Relaxed surfaces of Li2SnSiS4 (I-42m)

Miller indices refer to the conventional cell with roughly a = 6.4 Å, c = 7.5 Å. A slab's termination, or an adsorbate's site, needn't be the most stable one. Unless it was free, the lattice is the bulk crystal's, which may come from another functional.

A (101) slab (12 Li, 24 S, 6 Si and 6 Sn atoms), relaxed in PBEsol with the first 18 atoms held:
48
Lattice="6.4269 0 0 0 9.8452 0 0 0 28.8857" pbc="T T F"
Sn 3.213 0.727 12.009
Sn 0 5.65 12.009
S 1.974 3.441 12.711
S 5.187 8.364 12.711
Li 0 2.14 13.226
Li 3.213 7.062 13.226
S 1.24 0.359 14.297
S 4.453 5.282 14.297
Si 3.213 3.552 14.443
Si 0 8.475 14.443
S 4.453 1.823 14.589
S 1.24 6.745 14.589
Li 3.213 0.042 15.66
Li 0 4.964 15.66
S 1.974 3.663 16.175
S 5.187 8.585 16.175
Sn 0 1.454 16.877
Sn 3.213 6.377 16.877
Sn 6.276 0.065 7.6
S 5.36 2.65 7.66
S 1.857 7.771 7.81
Li 0.176 6.156 8.335
Li 3.456 1.881 8.897
Si 6.391 2.824 9.493
Si 3.15 7.695 9.466
S 4.383 9.513 9.488
S 1.221 1.058 9.596
S 1.252 4.483 9.563
S 4.566 6.116 9.626
Li 0.001 8.98 10.753
Li 3.28 4.461 10.857
S 5.061 2.817 11.179
S 2.001 7.76 11.288
S 5.214 4.267 17.597
S 1.848 9.209 17.707
Li 0.067 7.566 18.029
Li 3.215 3.047 18.132
S 4.435 1.124 19.29
S 1.352 5.911 19.26
S 4.465 7.544 19.323
S 1.169 2.514 19.397
Si 6.364 4.332 19.42
Si 3.178 9.202 19.393
Li 0.243 0.3 19.988
Li 3.389 5.871 20.551
S 5.07 4.255 21.075
S 2.147 9.376 21.226
Sn 3.063 2.117 21.286

A (110) slab (6 Li, 12 S, 3 Si and 3 Sn atoms), relaxed in PBEsol with the first 10 atoms held:
24
Lattice="5.8786 0 0 -1.1476 5.7655 0 0 0 27.9134" pbc="T T F"
Li 2.939 0 11.684
Li -0.574 2.883 11.684
S 3.136 3.822 12.203
Sn 0 0 13.957
S 2.95 0.831 13.957
Si 2.365 2.883 13.957
S 0.239 3.056 13.957
S 3.136 3.822 15.71
Li 2.939 0 16.229
Li -0.574 2.883 16.229
S 0.89 0.981 7.705
Li 4.614 1.915 7.892
S 3.824 0.107 9.286
S -0.556 3.666 9.409
Si -1.097 5.73 9.358
Sn 1.994 2.767 9.49
S 0.794 0.916 11.155
S 0.794 0.916 16.759
Sn 1.994 2.767 18.423
S -0.556 3.666 18.504
S 3.824 0.107 18.628
Si -1.097 5.73 18.556
Li 4.614 1.915 20.022
S 0.89 0.981 20.208

A (312) slab (12 Li, 24 S, 6 Si and 6 Sn atoms), relaxed in PBEsol with the first 22 atoms held:
48
Lattice="5.8786 0 0 -2.2953 14.6824 0 0 0 25.161" pbc="T T F"
S 3.136 13.169 10.709
S 3.753 8.576 10.776
Sn 1.148 1.098 10.883
Li 0.574 4.769 10.883
Si 0 8.44 10.883
Li -0.574 12.11 10.883
S 0.771 10.262 11.679
S 0.585 6.829 12.153
S 1.918 3.564 12.494
S 0.239 13.653 12.56
Li 4.087 2.505 12.667
Sn 3.513 6.176 12.667
Li 2.939 9.846 12.667
Si 2.365 13.517 12.667
S 5.431 0.657 13.463
S 2.95 11.906 13.937
S 4.9 4.048 14.345
S 4.284 8.641 14.278
Li 1.721 0.241 14.452
Si 1.148 3.912 14.452
Li 0.574 7.582 14.452
Sn 0 11.253 14.452
S 4.36 3.161 6.807
S 2.523 13.406 7.122
Sn 0.174 5.109 7.33
Li 5.516 1.112 7.44
Si -1.555 13.154 8.042
S 1.791 0.245 8.228
S -0.701 11.349 8.485
Si 3.661 3.428 8.797
S 0.756 8.158 8.89
S 1.533 3.579 8.964
Li 1.566 14.208 9.217
Sn 2.143 10.496 9.335
S 4.497 5.319 9.397
Li 2.726 6.966 9.452
S 4.259 1.867 10.111
S 2.013 5.78 15.012
S 1.72 2.299 15.731
Sn 4.177 1.13 16.028
Li 4.086 5.59 16.147
S 1.467 9.382 16.053
S 0.669 13.644 16.114
Si 3.556 9.015 16.272
Li 2.405 11.948 16.33
S -1.395 10.85 16.878
S 4.101 7.491 17.595
Li -0.032 9.064 17.839

A (100) slab (8 Li, 16 S, 4 Si and 4 Sn atoms), relaxed in PBEsol with the first 12 atoms held:
32
Lattice="6.4269 0 0 0 7.4581 0 0 0 26.4" pbc="T T F"
Si 3.213 0 11.593
Li 0 1.865 11.593
Sn 3.213 3.729 11.593
Li 0 5.594 11.593
S 1.974 1.215 12.833
S 4.453 6.243 12.833
S 5.187 2.514 13.567
S 1.24 4.944 13.567
Sn 0 0 14.807
Li 3.213 1.865 14.807
Si 0 3.729 14.807
Li 3.213 5.594 14.807
S 5.454 2.247 7.033
S 0.973 5.211 7.033
Si 0 3.729 8.18
Li 3.548 2.243 8.439
Li 2.878 5.215 8.439
Sn 0 0 8.56
S 1.377 2.632 9.466
S 5.049 4.826 9.466
S 4.463 1.228 10.384
S 1.963 6.23 10.384
S 1.25 2.501 16.016
S 5.177 4.957 16.016
S 4.591 1.097 16.934
S 1.836 6.361 16.934
Sn 3.213 3.729 17.84
Li 0.335 1.486 17.961
Li 6.092 5.972 17.961
Si 3.213 0 18.22
S 2.24 1.482 19.367
S 4.187 5.976 19.367

A (301) slab (12 Li, 24 S, 6 Si and 6 Sn atoms), relaxed in PBEsol with the first 19 atoms held:
48
Lattice="6.4269 0 0 3.2134 11.6395 0 0 0 27.6291" pbc="T T F"
S 7.667 7.468 11.582
Sn 3.213 0.923 11.756
S 4.453 6.016 11.929
Li 6.427 2.715 12.27
S 5.187 9.803 12.253
Si 3.213 4.507 12.785
Li 6.427 6.299 13.3
S 8.4 10.85 13.317
S 4.453 2.997 13.641
Sn 3.213 8.091 13.815
S 1.24 1.545 13.988
S 1.974 5.332 14.312
Li 6.427 9.883 14.329
Si 6.427 0.035 14.844
Li 3.213 1.827 15.359
S 5.187 6.378 15.376
S 4.453 10.165 15.7
Sn 6.427 3.62 15.874
S 7.667 8.713 16.047
S 5.388 0.942 6.927
S 1.16 3.62 7.691
Sn 3.154 10.338 7.895
Si 6.479 2.025 8.408
Li 3.639 0.632 8.531
Li 3.019 3.613 9.139
S 5.253 8.188 9.112
S 1.293 0.438 9.304
S 5.091 2.648 9.948
S 7.782 10.501 9.927
Sn 6.423 5.402 10.006
Li 3.482 7.778 10.667
Si 6.408 8.963 10.688
S 1.938 3.698 11.216
Li 3.3 11.036 11.359
S 5.223 0.941 16.332
Si 6.45 7.174 16.914
Li 3.361 8.803 17.275
S 1.994 1.813 17.475
S 7.739 5.587 17.507
Li 3.777 5.874 17.477
Sn 6.602 11.218 17.896
S 4.788 3.892 18.314
S 5.179 7.779 18.468
Si 3.196 2.642 19.115
Li 6.443 2.121 19.226
Li 6.673 5.016 19.514
S 4.275 0.959 19.901
S 1.813 3.424 20.442

A (301) slab (18 Li, 36 S, 9 Si and 9 Sn atoms), relaxed in PBEsol with the first 17 atoms held:
72
Lattice="6.4269 0 0 3.2134 11.6395 0 0 0 33.8062" pbc="T T F"
Si 6.427 0.035 14.844
Li 3.213 1.827 15.359
S 5.187 6.378 15.376
S 4.453 10.165 15.7
Sn 6.427 3.62 15.874
S 7.667 8.713 16.047
S 5.187 0.861 16.371
Li 3.213 5.412 16.388
Si 6.427 7.204 16.903
S 1.974 1.907 17.435
Li 3.213 8.996 17.418
S 7.667 5.694 17.759
Sn 6.427 10.788 17.933
S 4.453 4.242 18.106
Li 6.427 0.94 18.447
S 5.187 8.029 18.43
Si 3.213 2.732 18.962
S 5.413 0.956 6.889
S 1.214 3.597 7.688
Sn 3.222 10.348 7.802
Si 6.52 1.989 8.385
Li 3.725 0.671 8.604
S 5.291 8.119 8.953
Li 3.042 3.569 9.176
S 1.345 0.419 9.268
Sn 6.429 5.383 9.811
S 7.883 10.455 9.841
S 5.116 2.582 9.925
Si 6.525 8.878 10.465
Li 3.694 7.855 10.784
S 1.882 3.735 11.22
S 7.77 7.332 11.262
Li 3.377 10.98 11.276
S 4.575 5.914 11.892
Sn 3.291 0.874 12.018
S 5.287 9.663 12.044
Li 6.359 2.706 12.157
Si 3.199 4.517 12.71
Li 6.495 6.406 13.264
S 8.383 10.883 13.277
S 4.384 2.922 13.523
S 1.259 1.485 13.883
Sn 3.232 8.029 14.189
S 2.024 5.372 14.266
Li 6.414 9.819 14.276
S 8.321 9.165 19.413
Li 6.43 4.442 19.534
S 4.413 1.15 19.683
S 4.525 11.359 20.058
Sn 3.21 6.124 20.338
S 2.05 3.572 20.514
Li 6.483 8.109 20.533
Si 3.202 9.925 20.923
Li 3.206 0.229 21.529
S 5.188 4.604 21.675
S 4.438 8.404 21.766
S 7.806 6.95 22.325
Sn 6.471 2.015 22.433
S 8.476 10.843 22.481
Si 6.466 5.496 23.18
Li 3.463 7.315 23.58
S 2.035 0.18 23.696
Li 3.807 4.234 23.845
S 1.33 3.927 23.877
Sn 6.636 9.511 23.945
S 4.831 2.228 24.719
S 5.207 6.163 24.712
Si 3.246 0.873 25.383
Li 6.501 0.327 25.516
Li 6.788 3.22 25.905
S 7.544 10.792 26.045
S 1.876 1.59 26.765

A (111) slab (12 Li, 24 S, 6 Si and 6 Sn atoms), relaxed in PBEsol with the first 16 atoms held:
48
Lattice="9.0889 0 0 4.5445 8.7336 0 0 0 25.1411" pbc="T T F"
S 9.089 4.699 11.021
Si 4.544 1.639 11.21
Sn 9.089 1.639 11.21
S 2.791 2.677 11.842
S 6.298 2.677 11.842
S 9.089 8.423 12.075
Li 6.817 7.598 12.18
Li 11.361 7.598 12.18
S 4.544 7.883 12.961
Sn 4.544 4.824 13.15
Si 9.089 4.824 13.15
S 7.336 5.861 13.782
S 10.842 5.861 13.782
S 9.089 2.874 14.015
Li 2.272 2.049 14.12
Li 6.817 2.049 14.12
S 4.544 7.062 7.035
Sn 4.544 4.526 7.394
S 7.357 5.168 7.862
S 10.821 5.168 7.862
S 9.089 2.037 8.048
Si 9.089 4.089 7.981
Li 2.231 1.296 8.515
Li 6.858 1.296 8.515
S 4.544 1.526 9.039
Si 4.544 7.207 9.129
Sn 9.089 7.375 9.584
S 4.544 5.199 9.906
S 6.26 8.215 9.91
S 11.917 8.215 9.91
Li 6.814 4.481 10.271
Li 11.364 4.481 10.271
S 4.544 2.556 14.782
Si 4.544 8.006 15.095
Sn 9.089 7.884 15.403
S 1.773 0.239 15.732
S 7.316 0.239 15.732
S 4.544 5.971 15.68
Li 6.791 5.555 16.304
Li 11.387 5.555 16.304
Sn 9.089 3.306 16.76
Si 4.544 2.668 16.928
S 9.089 5.807 17.078
S 4.544 0.647 17.715
S 2.757 3.568 17.665
S 6.332 3.568 17.665
Li 2.273 1.228 17.816
Li 6.816 1.228 17.816
